Relaxed crystal structures

Ti2Fe3Sb (P-3m1), relaxed in r2SCAN:
{"group": "P-3m1", "cell": {"a": 4.298, "c": 5.352}, "sites": [["Sb", "1a", 0, 0, 0], ["Ti", "2d", "1/3", "2/3", 0.3239], ["Fe", "1b", 0, 0, 0.5], ["Fe", "2d", "1/3", "2/3", 0.7996]]}

Ti2Fe2RhSn (P-3m1), relaxed in r2SCAN:
{"group": "P-3m1", "cell": {"a": 4.302, "c": 5.369}, "sites": [["Sn", "1a", 0, 0, 0], ["Ti", "2d", "1/3", "2/3", 0.3192], ["Rh", "1b", 0, 0, 0.5], ["Fe", "2d", "1/3", "2/3", 0.8098]]}

Ti2Mn3Sb (P-3m1), relaxed in r2SCAN:
{"group": "P-3m1", "cell": {"a": 4.437, "c": 5.436}, "sites": [["Sb", "1a", 0, 0, 0], ["Ti", "2d", "1/3", "2/3", 0.3204], ["Mn", "1b", 0, 0, 0.5], ["Mn", "2d", "1/3", "2/3", 0.7976]]}

Ti3Mn4Sb (Im-3m), relaxed in r2SCAN:
{"group": "Im-3m", "cell": {"a": 6.223}, "sites": [["Sb", "2a", 0, 0, 0], ["Ti", "6b", 0, 0.5, 0.5], ["Mn", "8c", 0.25, 0.25, 0.25]]}

Ti2Mn2FeSn (P-3m1), relaxed in r2SCAN:
{"group": "P-3m1", "cell": {"a": 4.423, "c": 5.41}, "sites": [["Sn", "1a", 0, 0, 0], ["Ti", "2d", "1/3", "2/3", 0.3279], ["Fe", "1b", 0, 0, 0.5], ["Mn", "2d", "1/3", "2/3", 0.8068]]}

Ti4Fe3Ir2Sb3 (R3m), relaxed in r2SCAN:
{"group": "R3m", "cell": {"a": 4.301, "c": 37.413}, "sites": [["Sb", "3a", 0, 0, 0], ["Fe", "3a", 0, 0, 0.3593], ["Ti", "3a", 0, 0, 0.7112], ["Fe", "3a", 0, 0, 0.0703], ["Ti", "3a", 0, 0, 0.4268], ["Fe", "3a", 0, 0, 0.7799], ["Sb", "3a", 0, 0, 0.1412], ["Ir", "3a", 0, 0, 0.5017], ["Ti", "3a", 0, 0, 0.8587], ["Sb", "3a", 0, 0, 0.5725], ["Ir", "3a", 0, 0, 0.9291], ["Ti", "3a", 0, 0, 0.2883]]}

Ti2Mn3Sb (P-3m1), relaxed in revTPSS:
{"group": "P-3m1", "cell": {"a": 4.237, "c": 5.222}, "sites": [["Sb", "1a", 0, 0, 0], ["Ti", "2d", "1/3", "2/3", 0.3285], ["Mn", "1b", 0, 0, 0.5], ["Mn", "2d", "1/3", "2/3", 0.8125]]}

Ti2Mn2FeSb (P-3m1), relaxed in r2SCAN:
{"group": "P-3m1", "cell": {"a": 4.4, "c": 5.412}, "sites": [["Sb", "1a", 0, 0, 0], ["Ti", "2d", "1/3", "2/3", 0.3273], ["Fe", "1b", 0, 0, 0.5], ["Mn", "2d", "1/3", "2/3", 0.8077]]}

Ti2Mn2CoSn (P-3m1), relaxed in r2SCAN:
{"group": "P-3m1", "cell": {"a": 4.405, "c": 5.334}, "sites": [["Sn", "1a", 0, 0, 0], ["Ti", "2d", "1/3", "2/3", 0.3325], ["Co", "1b", 0, 0, 0.5], ["Mn", "2d", "1/3", "2/3", 0.8172]]}
